Relaxed point defects in SrNd2Os3Si9 (Cm)

Each is one defect in a periodic cell, named by the atoms that it adds and removes. Nearby atoms may have rearranged, and its site needn't be the most stable one. Unless it was free, the lattice is the bulk crystal's, which may come from another functional.

One Nd vacancy (Nd7Os12Si36Sr4), relaxed in r2SCAN:
59
Lattice="-9.0371 -3.0134 -0.0006 3.0176 3.0134 9.9505 -3.0176 9.0402 -9.9505" pbc="T T T"
Sr -3.008 9.035 -9.876
Os -9.014 6.023 -8.384
Si -10.497 4.482 -7.345
Si -7.556 7.544 -7.321
Si -4.523 7.53 -7.308
Si -2.993 9.03 -5.775
Si -9.057 3.013 -5.734
Si -6.032 6.019 -5.702
Nd -9.026 6.025 -4.963
Nd -3.02 6.031 -4.955
Sr -6.039 3.006 -4.869
Sr -6.025 9.046 -4.885
Os -9.059 3.016 -3.393
Os -3.008 3.01 -3.432
Os -6.014 6.029 -3.362
Os -2.997 9.043 -3.427
Si -7.603 1.437 -2.362
Si -4.452 1.446 -2.371
Si -1.521 4.508 -2.366
Si -1.521 7.54 -2.356
Si -1.527 10.562 -2.366
Si -7.554 4.542 -2.307
Si -4.485 4.529 -2.312
Si -7.55 7.524 -2.316
Si -4.48 7.529 -2.308
Si -9.034 0.001 -0.792
Si -3.017 -0.003 -0.771
Si -6.009 3.147 -0.765
Si -8.904 6.023 -0.76
Si -5.992 8.918 -0.768
Si -3.149 6.03 -0.741
Nd -6.031 -0.003 -0.028
Nd -3.007 3.02 -0.007
Nd -2.984 9.031 -0.004
Sr -0.016 6.031 0.077
Os -3.024 -0.015 1.58
Os -6.01 3.01 1.561
Os 0.001 3.013 1.563
Os -3.019 6.044 1.596
Os -0.005 9.039 1.584
Si -7.487 -1.476 2.601
Si -7.497 1.479 2.601
Si -4.518 1.509 2.607
Si -1.537 1.536 2.618
Si -7.491 4.549 2.605
Si -4.541 4.536 2.6
Si -1.546 4.479 2.62
Si -4.549 7.515 2.633
Si -1.511 7.551 2.649
Si -6.034 -0.004 4.194
Si -3.011 3.022 4.182
Si 0.019 6.039 4.173
Nd -6.01 3.01 4.97
Nd -0.006 3.01 4.955
Os -6.034 -0.003 6.537
Os -3.008 3.013 6.535
Si -4.572 1.562 7.587
Si -1.435 1.565 7.58
Si 1.493 4.514 7.579
